Relaxed structures from a DFT study of the reaction O-H* + Zr(NEtMe)4 → O-Zr(NEtMe)3* + HNEtMe (first ligand exchange) on hydroxylated α-Al2O3(0001), with 15.3 bridging OH per nm²

They can include metastable forms and reference structures, such as a clean host or a free molecule. Learned potentials proposed many of the starting structures, and made any amorphous part.

A slab (Al49C9H44N3O84Zr), relaxed in r2SCAN+rVV10 with the first 35 atoms held:
190
Lattice="12.5758 0 0 -6.2879 10.891 0 0 0 27.5" pbc="T T F"
Al 0.001 0 6
Al 8.085 1.556 6
Al 3.594 3.112 6
Al -0.897 4.668 6
Al 7.187 6.224 6
Al 2.696 7.78 6
Al -1.796 9.335 6
O 11.002 0.59 6.137
O 1.299 1.069 6.137
O 3.871 1.453 6.137
O 6.511 2.146 6.137
O 9.383 2.625 6.137
O -0.621 3.009 6.137
O 2.019 3.702 6.137
O 4.892 4.181 6.137
O 7.464 4.565 6.137
O -2.472 5.258 6.137
O 0.401 5.737 6.137
O 2.972 6.121 6.137
O 5.612 6.814 6.137
O -4.091 7.293 6.137
O -1.519 7.677 6.137
O 1.121 8.369 6.137
O 3.994 8.848 6.137
O 6.565 9.233 6.137
O -3.37 9.925 6.137
O -0.498 10.404 6.137
O 2.074 10.789 6.137
Al 5.391 1.038 7.002
Al 0.899 2.594 7.002
Al 8.984 4.149 7.002
Al 4.492 5.705 7.002
Al 0.001 7.261 7.002
Al -4.491 8.817 7.002
Al 3.594 10.373 7.002
Al 2.694 0.517 7.281
Al 10.779 2.073 7.281
Al 6.291 3.63 7.279
Al 1.797 5.19 7.28
Al -2.694 6.744 7.279
Al 5.39 8.298 7.282
Al 0.9 9.854 7.282
O 4.27 0.071 8.283
O 6.786 0.56 8.277
O 9.598 0.931 8.278
O -0.215 1.622 8.283
O 2.296 2.118 8.285
O 5.103 2.489 8.283
O 7.872 3.173 8.279
O 10.388 3.666 8.281
O 0.615 4.043 8.282
O 3.378 4.732 8.276
O 5.893 5.223 8.276
O 8.705 5.598 8.275
O -1.115 6.29 8.277
O 1.399 6.784 8.278
O 4.21 7.155 8.277
O 6.974 7.842 8.278
O -3.093 8.341 8.276
O -0.287 8.715 8.276
O 2.478 9.4 8.28
O 4.992 9.891 8.277
O -4.777 10.269 8.28
Al 3.594 3.119 9.143
Al -0.898 4.67 9.149
Al 7.195 6.218 9.147
Al 8.087 1.549 9.152
Al 2.699 7.783 9.167
Al -1.799 9.337 9.152
Al 6.285 10.887 9.152
Al 5.382 1.041 9.613
Al 0.9 2.59 9.61
Al 8.989 4.142 9.612
Al 4.501 5.712 9.601
Al -0.006 7.273 9.606
Al -4.496 8.812 9.614
Al 3.588 10.36 9.617
O 2.976 6.34 10.442
O 8.357 0.12 10.462
O 11.183 0.468 10.464
O 1.104 0.961 10.475
O 3.848 1.686 10.476
O 6.694 2.034 10.465
O 9.204 2.515 10.471
O -0.6 3.22 10.492
O 2.199 3.62 10.479
O 4.704 4.078 10.466
O 7.473 4.782 10.453
O -2.276 5.13 10.465
O 0.208 5.628 10.452
O 5.809 6.695 10.455
O 8.312 7.181 10.462
O -1.524 7.905 10.456
O 1.3 8.256 10.465
O 3.797 8.732 10.47
O 6.558 9.442 10.467
O -3.194 9.816 10.468
O -0.693 10.307 10.461
Al 1.794 5.259 11.332
Al 2.678 0.515 11.396
Al 10.784 2.057 11.397
Al 6.302 3.627 11.38
Al -2.674 6.734 11.385
Al 5.373 8.267 11.405
Al 0.897 9.853 11.384
Al 8.064 1.571 11.727
Al 3.588 3.136 11.704
Al -0.892 4.666 11.724
Al 7.186 6.241 11.711
Al -1.825 9.368 11.723
Al 6.244 10.852 11.72
Al 2.637 7.772 11.777
O 4.217 7.297 12.532
O -0.28 8.897 12.548
O 4.039 0.01 12.619
O 6.929 0.449 12.605
O 9.603 1.098 12.569
O 2.346 2.095 12.586
O 5.106 2.645 12.561
O 7.661 3.095 12.626
O -1.997 3.54 12.621
O 6.047 5.105 12.566
H 3.996 5.286 12.59
O 8.726 5.756 12.562
O -1.282 6.202 12.589
O 1.584 6.61 12.647
H -0.522 6.811 12.582
O 6.771 7.746 12.628
O -2.937 8.219 12.606
O 2.26 9.323 12.632
O 5.113 9.743 12.593
H 3.029 9.918 12.639
O -4.773 10.451 12.572
H 4.789 0.627 12.655
O -0.457 1.459 12.653
H 0.387 1.915 12.726
H 1.081 3.416 12.697
H 8.405 3.719 12.656
O 0.695 4.309 12.669
O 3.239 4.667 12.657
H 7.519 8.365 12.655
H 7.295 0.162 13.446
H 6.387 4.848 13.425
H 9.776 1.319 13.484
H 2.532 2.014 13.531
H 5.296 2.836 13.479
H -1.638 3.275 13.471
H 8.887 6.005 13.473
H 4.293 7.307 13.492
H -2.573 7.963 13.457
H -0.102 9.134 13.458
H 5.398 9.464 13.465
H -4.573 10.63 13.491
Zr 1.849 5.504 14.397
H -0.812 7.489 14.451
H 4.831 4.689 14.785
H 3.738 9.032 14.885
H 3.61 1.381 15.032
H -0.332 3.592 15.008
H 5.682 6.224 14.995
H 0.309 1.949 15.094
H 0.996 9.085 15.158
N 1.746 3.548 15.299
C 4.862 5.6 15.387
N 3.571 6.26 15.361
C 0.429 2.969 15.49
C -0.461 7.513 15.482
H 5.307 8.415 15.462
H -0.626 9.683 15.611
N 0.477 6.425 15.67
C 4.275 8.638 15.753
C 0.118 8.898 15.788
H 2.183 0.875 15.956
C 3.071 1.513 15.977
H -1.35 7.351 16.114
C 2.7 2.978 16.232
H 3.616 3.573 16.221
C 3.564 7.392 16.285
H 5.138 5.311 16.414
H 2.53 7.656 16.505
H 4.312 9.421 16.514
H 0.166 2.93 16.561
H 3.722 1.134 16.77
H 0.439 8.982 16.828
C 0.512 6.004 17.063
H 1.272 5.234 17.217
H 4.03 7.09 17.237
H 2.306 3.046 17.264
H -0.457 5.592 17.382
H 0.75 6.835 17.743

A slab (Al49C9H44N3O84Zr), relaxed in r2SCAN+rVV10 with the first 35 atoms held:
190
Lattice="12.5758 0 0 -6.2879 10.891 0 0 0 27.5" pbc="T T F"
Al 0.001 0 6
Al 8.085 1.556 6
Al 3.594 3.112 6
Al -0.897 4.668 6
Al 7.187 6.224 6
Al 2.696 7.78 6
Al -1.796 9.335 6
O 11.002 0.59 6.137
O 1.299 1.069 6.137
O 3.871 1.453 6.137
O 6.511 2.146 6.137
O 9.383 2.625 6.137
O -0.621 3.009 6.137
O 2.019 3.702 6.137
O 4.892 4.181 6.137
O 7.464 4.565 6.137
O -2.472 5.258 6.137
O 0.401 5.737 6.137
O 2.972 6.121 6.137
O 5.612 6.814 6.137
O -4.091 7.293 6.137
O -1.519 7.677 6.137
O 1.121 8.369 6.137
O 3.994 8.848 6.137
O 6.565 9.233 6.137
O -3.37 9.925 6.137
O -0.498 10.404 6.137
O 2.074 10.789 6.137
Al 5.391 1.038 7.002
Al 0.899 2.594 7.002
Al 8.984 4.149 7.002
Al 4.492 5.705 7.002
Al 0.001 7.261 7.002
Al -4.491 8.817 7.002
Al 3.594 10.373 7.002
Al 2.694 0.517 7.281
Al 10.779 2.073 7.282
Al 6.291 3.631 7.28
Al 1.797 5.19 7.28
Al -2.695 6.744 7.28
Al 5.39 8.298 7.282
Al 0.9 9.854 7.281
O 4.272 0.07 8.282
O 6.787 0.56 8.277
O 9.599 0.932 8.278
O -0.216 1.622 8.284
O 2.295 2.118 8.285
O 5.105 2.49 8.281
O 7.872 3.174 8.281
O 10.388 3.666 8.281
O 0.614 4.043 8.283
O 3.378 4.73 8.275
O 5.893 5.223 8.276
O 8.704 5.597 8.278
O -1.116 6.29 8.279
O 1.397 6.785 8.276
O 4.21 7.155 8.275
O 6.973 7.842 8.279
O -3.093 8.34 8.276
O -0.287 8.716 8.276
O 2.477 9.401 8.279
O 4.992 9.893 8.277
O -4.778 10.269 8.28
Al 3.596 3.117 9.14
Al -0.9 4.67 9.15
Al 8.089 1.55 9.152
Al 7.193 6.219 9.15
Al 2.699 7.783 9.163
Al -1.799 9.336 9.152
Al 6.284 10.886 9.153
Al 5.386 1.041 9.612
Al 0.898 2.59 9.608
Al 8.987 4.143 9.614
Al 4.501 5.713 9.601
Al -0.006 7.273 9.606
Al -4.499 8.811 9.614
Al 3.588 10.362 9.617
O 2.971 6.338 10.43
O 8.358 0.124 10.461
O 11.182 0.469 10.47
O 1.102 0.96 10.471
O 3.852 1.684 10.466
O 6.695 2.036 10.466
O 9.206 2.518 10.474
O -0.599 3.22 10.495
O 2.198 3.615 10.482
O 4.704 4.078 10.467
O 7.47 4.782 10.462
O -2.277 5.129 10.468
O 0.21 5.627 10.452
O 5.809 6.694 10.456
O 8.311 7.18 10.463
O -1.522 7.906 10.459
O 1.298 8.258 10.464
O 3.796 8.734 10.465
O 6.555 9.442 10.466
O -3.193 9.814 10.465
O -0.692 10.307 10.464
Al 1.799 5.257 11.329
Al 2.677 0.513 11.38
Al 10.787 2.06 11.402
Al 6.3 3.627 11.388
Al -2.678 6.733 11.386
Al 5.37 8.266 11.413
Al 0.9 9.856 11.384
Al 8.066 1.576 11.726
Al 3.588 3.132 11.698
Al -0.889 4.669 11.725
Al 7.181 6.241 11.718
Al -1.825 9.368 11.725
Al 6.242 10.85 11.724
Al 2.641 7.777 11.765
O 4.212 7.312 12.517
O 4.037 0.012 12.616
O 6.933 0.452 12.608
O 9.604 1.105 12.573
O 2.357 2.076 12.579
O 5.106 2.642 12.556
O 7.659 3.098 12.629
O -1.987 3.544 12.634
O 6.036 5.111 12.586
H 4.012 5.263 12.589
O 8.722 5.759 12.57
O -1.281 6.206 12.583
O 1.59 6.612 12.638
H -0.528 6.823 12.582
O 6.774 7.752 12.625
O -2.935 8.219 12.608
H 7.525 8.367 12.647
O -0.28 8.9 12.561
O 2.255 9.324 12.626
O 5.111 9.747 12.601
O -4.77 10.448 12.564
H 4.788 0.628 12.654
O -0.449 1.463 12.659
H 0.402 1.909 12.723
H 1.081 3.422 12.732
H 8.399 3.728 12.664
O 0.696 4.314 12.678
O 3.241 4.662 12.656
H 3.032 9.907 12.656
H 7.324 0.163 13.436
H 6.376 4.859 13.447
H 9.77 1.336 13.487
H 2.648 1.87 13.476
H 5.282 2.837 13.476
H -1.608 3.274 13.474
H 8.873 6.024 13.478
H 4.214 7.174 13.48
H -2.571 7.951 13.455
H -0.104 9.163 13.464
H 5.401 9.438 13.462
H -4.574 10.605 13.487
Zr 1.858 5.535 14.385
H -0.701 7.576 14.503
H -2.171 5.654 15.028
H 3.076 1.788 15.131
H 0.638 1.95 15.105
H 4.962 5.035 15.111
H 5.652 6.652 15.114
N 3.547 6.547 15.175
H 2.475 8.357 15.152
H 4.017 3.276 15.271
H -0.124 3.542 15.286
N 1.972 3.601 15.301
H 4.205 8.547 15.439
C -0.725 7.175 15.515
C 3.108 2.784 15.636
C 0.725 2.931 15.61
C 4.85 6.03 15.555
H -2.905 7.19 15.564
N 0.414 6.301 15.683
C -2.077 6.488 15.728
C 3.332 7.906 15.656
H -0.648 8.033 16.208
H 0.585 2.75 16.685
H -2.185 6.106 16.744
H 3.154 7.96 16.739
C 3.282 2.482 17.127
C 5.084 5.93 17.06
C 0.615 5.96 17.086
H 1.538 5.392 17.213
H 4.228 1.966 17.305
H 6.037 5.438 17.27
H 2.481 1.841 17.499
H -0.199 5.349 17.501
H 4.286 5.357 17.534
H 5.114 6.917 17.525
H 3.275 3.405 17.708
H 0.69 6.869 17.702

A slab (Al49C9H44N3O84Zr), relaxed in r2SCAN+rVV10 with the first 35 atoms held:
190
Lattice="12.5758 0 0 -6.2879 10.891 0 0 0 27.5" pbc="T T F"
Al 0.001 0 6
Al 8.085 1.556 6
Al 3.594 3.112 6
Al -0.897 4.668 6
Al 7.187 6.224 6
Al 2.696 7.78 6
Al -1.796 9.335 6
O 11.002 0.59 6.137
O 1.299 1.069 6.137
O 3.871 1.453 6.137
O 6.511 2.146 6.137
O 9.383 2.625 6.137
O -0.621 3.009 6.137
O 2.019 3.702 6.137
O 4.892 4.181 6.137
O 7.464 4.565 6.137
O -2.472 5.258 6.137
O 0.401 5.737 6.137
O 2.972 6.121 6.137
O 5.612 6.814 6.137
O -4.091 7.293 6.137
O -1.519 7.677 6.137
O 1.121 8.369 6.137
O 3.994 8.848 6.137
O 6.565 9.233 6.137
O -3.37 9.925 6.137
O -0.498 10.404 6.137
O 2.074 10.788 6.137
Al 5.39 1.038 7.002
Al 0.899 2.594 7.002
Al 8.984 4.149 7.002
Al 4.492 5.705 7.002
Al 0.001 7.261 7.002
Al -4.49 8.817 7.002
Al 3.594 10.373 7.002
Al 2.695 0.518 7.281
Al 10.78 2.075 7.281
Al 6.291 3.631 7.281
Al 1.796 5.187 7.28
Al -2.694 6.743 7.282
Al 5.391 8.298 7.282
Al 0.898 9.856 7.28
O 4.275 0.068 8.282
O 6.789 0.562 8.278
O 9.599 0.933 8.276
O -0.214 1.618 8.279
O 2.299 2.115 8.279
O 5.107 2.492 8.282
O 7.869 3.178 8.28
O 10.384 3.671 8.28
O 0.616 4.043 8.278
O 3.376 4.733 8.284
O 5.889 5.224 8.28
O 8.702 5.6 8.28
O -1.116 6.291 8.278
O 1.399 6.785 8.276
O 4.204 7.153 8.282
O 6.972 7.842 8.281
O -3.092 8.338 8.278
O -0.286 8.714 8.279
O 2.477 9.402 8.28
O 4.993 9.891 8.276
O -4.773 10.265 8.277
Al 8.088 1.558 9.149
Al 3.596 3.11 9.147
Al 2.691 7.781 9.149
Al -6.283 10.885 9.148
Al -0.9 4.669 9.157
Al 7.19 6.22 9.152
Al -1.799 9.337 9.153
Al 5.389 1.04 9.614
Al 0.898 2.584 9.608
Al 8.989 4.156 9.619
Al 4.487 5.709 9.612
Al -0.014 7.27 9.606
Al -4.487 8.81 9.617
Al 3.592 10.372 9.608
O 0.211 5.636 10.439
O 8.363 0.127 10.458
O 11.188 0.471 10.457
O 1.121 0.956 10.46
O 3.868 1.68 10.467
O 6.694 2.038 10.47
O 9.199 2.521 10.463
O -0.611 3.227 10.461
O 2.206 3.593 10.47
O 4.695 4.083 10.482
O 7.464 4.787 10.464
O -2.276 5.141 10.481
O 2.956 6.334 10.472
O 5.799 6.701 10.46
O 8.307 7.182 10.476
O -1.524 7.9 10.468
O 1.301 8.261 10.468
O 3.807 8.736 10.457
O 6.566 9.45 10.463
O -3.184 9.812 10.469
O -0.681 10.303 10.465
Al 1.752 5.18 11.334
Al 2.702 0.511 11.401
Al 10.784 2.068 11.376
Al 6.293 3.632 11.392
Al -2.68 6.724 11.422
Al 5.393 8.292 11.39
Al 0.907 9.867 11.38
Al 12.558 0.007 11.714
Al 8.069 1.584 11.722
Al 3.574 3.129 11.716
Al -0.867 4.656 11.747
Al 7.165 6.246 11.719
Al 2.689 7.804 11.721
Al -1.808 9.341 11.719
O 4.219 7.3 12.531
O 6.945 0.452 12.612
O 9.608 1.096 12.565
O -0.41 1.543 12.586
O 2.436 2.019 12.593
H 0.35 2.151 12.585
O 5.105 2.667 12.574
O 7.662 3.101 12.63
O -2.027 3.534 12.607
O 6.028 5.113 12.593
O 8.685 5.763 12.592
O -1.296 6.194 12.574
H 0.645 7.085 12.603
O 6.76 7.763 12.629
O -2.939 8.221 12.617
O -0.256 8.89 12.577
O 2.283 9.332 12.609
O 5.134 9.776 12.598
H 3.04 9.942 12.641
O -4.768 10.439 12.574
O -2.215 10.865 12.628
H 4.817 0.598 12.66
H 8.406 3.726 12.662
O 0.663 4.327 12.653
O 3.163 4.685 12.662
H 3.915 5.315 12.673
O 1.546 6.707 12.653
H 7.511 8.38 12.656
H 7.352 0.169 13.435
H -1.646 3.247 13.44
H 6.393 4.843 13.439
H 5.483 9.489 13.445
H 9.772 1.361 13.469
H 2.708 1.823 13.493
H 5.289 2.874 13.49
H 8.809 6.045 13.499
H -1.022 6.213 13.523
H 4.335 7.47 13.466
H -2.579 8.006 13.481
H -0.156 9.238 13.464
H -4.61 10.694 13.483
Zr 1.601 5.052 14.361
H 0.139 2.285 14.583
H 5.166 6.024 14.824
H 2.407 8.17 14.935
H 0.421 7.959 15.016
N -0.183 5.984 15.129
H 4.147 8.086 15.191
H 1.353 1.245 15.295
H -1.159 4.132 15.298
H 4.358 4.541 15.319
N 3.122 6.221 15.297
C 0.801 2.191 15.439
H -1.295 7.762 15.37
C 4.423 5.616 15.535
C 3.176 7.653 15.508
N 1.666 3.342 15.576
H -2.207 5.527 15.584
C -0.285 7.355 15.592
C -1.186 5.131 15.74
H 4.23 2.376 15.954
H 0.183 2.049 16.341
H 3.068 7.94 16.564
H 3.141 1.19 16.679
C 3.543 2.2 16.787
C 2.437 3.255 16.809
H -1.052 4.998 16.821
C 4.989 5.812 16.943
H 2.869 4.232 17.018
H 5.923 5.256 17.056
H 5.208 6.864 17.132
C -0.007 7.556 17.08
H 0.95 7.1 17.342
H 0.033 8.62 17.325
H 1.758 3.034 17.649
H 4.121 2.225 17.714
H 4.293 5.475 17.712
H -0.782 7.104 17.7

A slab (Al49C9H44N3O84Zr), relaxed in r2SCAN+rVV10 with the first 35 atoms held:
190
Lattice="12.5758 0 0 -6.2879 10.891 0 0 0 27.5" pbc="T T F"
Al 0.001 0 6
Al 8.085 1.556 6
Al 3.594 3.112 6
Al -0.897 4.668 6
Al 7.187 6.224 6
Al 2.696 7.78 6
Al -1.796 9.335 6
O 11.002 0.59 6.137
O 1.299 1.069 6.137
O 3.871 1.453 6.137
O 6.511 2.146 6.137
O 9.383 2.625 6.137
O -0.621 3.009 6.137
O 2.019 3.702 6.137
O 4.892 4.181 6.137
O 7.464 4.565 6.137
O -2.472 5.258 6.137
O 0.401 5.737 6.137
O 2.972 6.121 6.137
O 5.612 6.814 6.137
O -4.091 7.293 6.137
O -1.519 7.677 6.137
O 1.121 8.369 6.137
O 3.994 8.848 6.137
O 6.565 9.233 6.137
O -3.37 9.925 6.137
O -0.498 10.404 6.137
O 2.074 10.789 6.137
Al 5.391 1.038 7.002
Al 0.899 2.594 7.002
Al 8.984 4.149 7.002
Al 4.492 5.705 7.002
Al 0.001 7.261 7.002
Al -4.491 8.817 7.002
Al 3.594 10.373 7.002
Al 2.695 0.52 7.282
Al 10.781 2.075 7.282
Al 6.288 3.631 7.281
Al 1.798 5.185 7.281
Al -2.695 6.742 7.28
Al 5.392 8.299 7.281
Al 0.898 9.855 7.278
O 4.276 0.065 8.28
O 6.79 0.556 8.28
O 9.598 0.931 8.282
O -0.216 1.622 8.282
O 2.297 2.117 8.279
O 5.106 2.488 8.278
O 7.871 3.175 8.279
O 10.383 3.67 8.278
O 0.615 4.047 8.279
O 3.377 4.734 8.279
O 5.89 5.226 8.276
O 8.699 5.6 8.277
O -1.114 6.29 8.282
O 1.398 6.787 8.277
O 4.208 7.156 8.277
O 6.971 7.845 8.28
O -3.091 8.336 8.278
O -0.285 8.711 8.279
O 2.477 9.402 8.275
O 4.993 9.895 8.28
O -4.775 10.267 8.28
Al -0.895 4.667 9.149
Al 2.698 7.783 9.129
Al -1.799 9.333 9.147
Al 0.004 0.002 9.157
Al 8.086 1.555 9.152
Al 3.592 3.113 9.155
Al 7.187 6.219 9.15
Al 5.386 1.041 9.61
Al 0.903 2.599 9.619
Al 8.981 4.146 9.61
Al 4.489 5.701 9.613
Al 0.001 7.26 9.61
Al -4.499 8.816 9.613
Al 3.599 10.373 9.61
O 2.95 6.335 10.449
O 8.371 0.11 10.473
O 11.187 0.476 10.474
O 1.112 0.962 10.467
O 3.868 1.677 10.461
O 6.701 2.032 10.458
O 9.202 2.515 10.469
O -0.62 3.233 10.469
O 2.199 3.599 10.477
O 4.707 4.073 10.461
O 7.465 4.784 10.46
O -2.29 5.14 10.463
O 0.214 5.639 10.471
O 5.799 6.699 10.463
O 8.301 7.185 10.463
O -1.51 7.899 10.477
O 1.299 8.275 10.472
O 3.802 8.741 10.457
O 6.561 9.454 10.47
O -3.186 9.806 10.465
O -0.685 10.288 10.461
Al 2.695 0.517 11.385
Al 10.787 2.068 11.395
Al 6.29 3.623 11.385
Al 1.788 5.211 11.446
Al -2.702 6.736 11.382
Al 5.393 8.289 11.411
Al 0.895 9.863 11.363
Al 12.554 0.011 11.734
Al 8.073 1.573 11.726
Al 3.566 3.144 11.723
Al -0.92 4.678 11.712
Al 7.163 6.238 11.721
Al 2.702 7.746 11.664
Al -1.814 9.342 11.716
O 6.929 0.433 12.546
O 4.232 7.316 12.526
H 4.814 0.63 12.595
O 9.607 1.096 12.583
O -0.416 1.539 12.633
O 2.442 2.002 12.604
O 5.108 2.649 12.567
O 7.66 3.085 12.632
O -2.034 3.552 12.622
O 0.618 4.254 12.587
O 3.169 4.659 12.624
O 6.046 5.096 12.595
O 8.708 5.764 12.569
O -1.323 6.216 12.596
H -0.556 6.806 12.552
O 6.777 7.761 12.627
O -2.932 8.222 12.618
O 5.126 9.778 12.612
O -4.763 10.432 12.57
O -2.207 10.88 12.596
H 0.345 2.143 12.664
H 8.406 3.708 12.667
H 3.894 5.304 12.677
O 1.567 6.742 12.69
H 7.531 8.373 12.653
O -0.274 8.921 12.689
O 2.288 9.266 12.677
H 3.051 9.876 12.734
H -1.612 3.266 13.437
H 6.415 4.819 13.436
H -2.526 7.936 13.441
H 7.066 0.204 13.47
H 9.744 1.413 13.476
H 2.805 1.741 13.454
H 5.268 2.917 13.472
H 0.802 4.577 13.47
H 8.855 6.039 13.475
H 4.164 7.518 13.48
H -0.249 9.505 13.488
H 5.463 9.472 13.458
H -4.598 10.673 13.481
Zr 1.391 7.862 14.368
H -0.831 5.287 14.554
H 5.624 6.379 14.677
H 8.581 0.015 14.912
H 4.37 0.103 14.862
H 3.187 5.644 15.124
N 3.331 7.718 15.2
N 0.558 9.75 15.189
H 1.23 3.953 15.318
H 7.194 0.963 15.425
H 3.826 9.751 15.359
C 1.404 10.879 15.546
C -0.421 5.361 15.562
N 0.392 6.561 15.636
H 5.188 8.665 15.606
C 5.215 6.106 15.653
C 3.714 6.398 15.716
H -0.307 3.199 15.763
H 5.385 5.038 15.821
H -1.18 8.795 15.829
C 4.11 8.79 15.788
C 4.705 0.01 15.897
C 0.328 4.074 15.926
C -0.628 9.716 16.048
H 5.17 0.95 16.203
H -1.289 5.461 16.235
H 5.771 6.648 16.42
H -2.458 10.753 16.535
H 1.748 10.83 16.593
H 3.381 6.279 16.76
H 3.98 8.861 16.881
H 0.638 4.065 16.973
C 0.635 6.939 17.025
H 1.26 7.837 17.086
H -0.328 9.65 17.108
H -0.306 7.16 17.548
H 1.15 6.152 17.587
